Relaxed structures: Co(0001) on ZrSiO4(101) (zircon structure)

The metal film is strained to fit the substrate, and the learned potential PET-MAD placed it. DFT then relaxed the substrate's upper half and the film's two nearest planes, with the rest of the film rigid.

The substrate's slab alone (32 O, 8 Si and 8 Zr atoms), relaxed in r2SCAN+rVV10:
48
Lattice="3.9348 5.308 0 -7.1605 5.308 0 0 0 26.1969" pbc="T T F"
O -3.747 3.21 5.5
O 1.8 3.21 5.5
O -2.192 5.307 5.5
O 3.356 5.307 5.5
Zr 0.808 1.458 5.588
Zr -0.805 6.766 5.588
O -0.815 2.661 5.89
O -2.428 7.969 5.89
Si -3.446 4.612 6.243
Si 2.102 4.612 6.243
O -4.786 5.605 6.271
O 0.762 5.605 6.271
Si -0.754 2.615 7.475
Si -2.367 7.923 7.475
O 0.576 1.629 7.636
O -1.037 6.937 7.636
O -3.321 4.519 7.909
O 2.226 4.519 7.909
O -2.031 2.037 8.271
O -0.572 4.005 8.271
O -3.644 7.345 8.271
O -2.185 9.313 8.271
Zr -5.064 5.811 8.592
Zr 0.483 5.81 8.592
Zr -2.373 3.815 9.66
Zr -3.986 9.123 9.66
O -6.834 5.596 9.989
O -1.286 5.596 9.989
O -5.373 7.566 9.989
O 0.175 7.566 9.989
O -4.087 5.085 10.377
O 1.461 5.085 10.377
O -0.831 2.672 10.63
O -2.444 7.98 10.63
Si 0.501 1.685 10.777
Si -1.112 6.993 10.777
O -2.624 4.001 12.004
O 2.923 4.001 12.004
Si -3.959 4.991 12.053
Si 1.589 4.991 12.053
O 0.568 1.635 12.363
O -1.045 6.943 12.363
Zr -1.053 2.837 12.671
Zr -2.666 8.145 12.671
O -5.215 4.296 12.787
O 0.333 4.296 12.787
O -3.659 6.394 12.787
O 1.888 6.394 12.787

The strained film alone (44 Co atoms), relaxed in r2SCAN+rVV10:
44
Lattice="3.9348 5.308 0 -7.1605 5.308 0 0 0 26.1969" pbc="T T F"
Co -0.142 1.331 15.081
Co -1.737 3.261 15.081
Co 0.638 3.743 15.081
Co 3.013 4.226 15.081
Co -5.707 4.708 15.081
Co -3.332 5.191 15.081
Co -0.957 5.673 15.081
Co 1.418 6.156 15.081
Co -4.927 7.121 15.081
Co -2.552 7.604 15.081
Co -0.177 8.086 15.081
Co -2.761 2.253 16.997
Co -0.386 2.736 16.997
Co 1.989 3.218 16.997
Co -4.356 4.183 16.997
Co -1.981 4.666 16.997
Co 0.394 5.148 16.997
Co 2.769 5.631 16.997
Co -5.951 6.113 16.997
Co -3.576 6.596 16.997
Co -1.201 7.078 16.997
Co -2.796 9.009 16.997
Co -0.146 1.331 19.027
Co -1.741 3.261 19.027
Co 0.634 3.744 19.027
Co 3.009 4.226 19.027
Co -5.711 4.709 19.027
Co -3.336 5.191 19.027
Co -0.961 5.674 19.027
Co 1.414 6.157 19.027
Co -4.931 7.122 19.027
Co -2.556 7.604 19.027
Co -0.181 8.087 19.027
Co -2.792 2.296 21.03
Co -0.417 2.779 21.03
Co 1.958 3.261 21.03
Co -4.387 4.226 21.03
Co -2.012 4.709 21.03
Co 0.363 5.191 21.03
Co 2.738 5.674 21.03
Co -5.983 6.157 21.03
Co -3.608 6.639 21.03
Co -1.233 7.122 21.03
Co -2.828 9.052 21.03
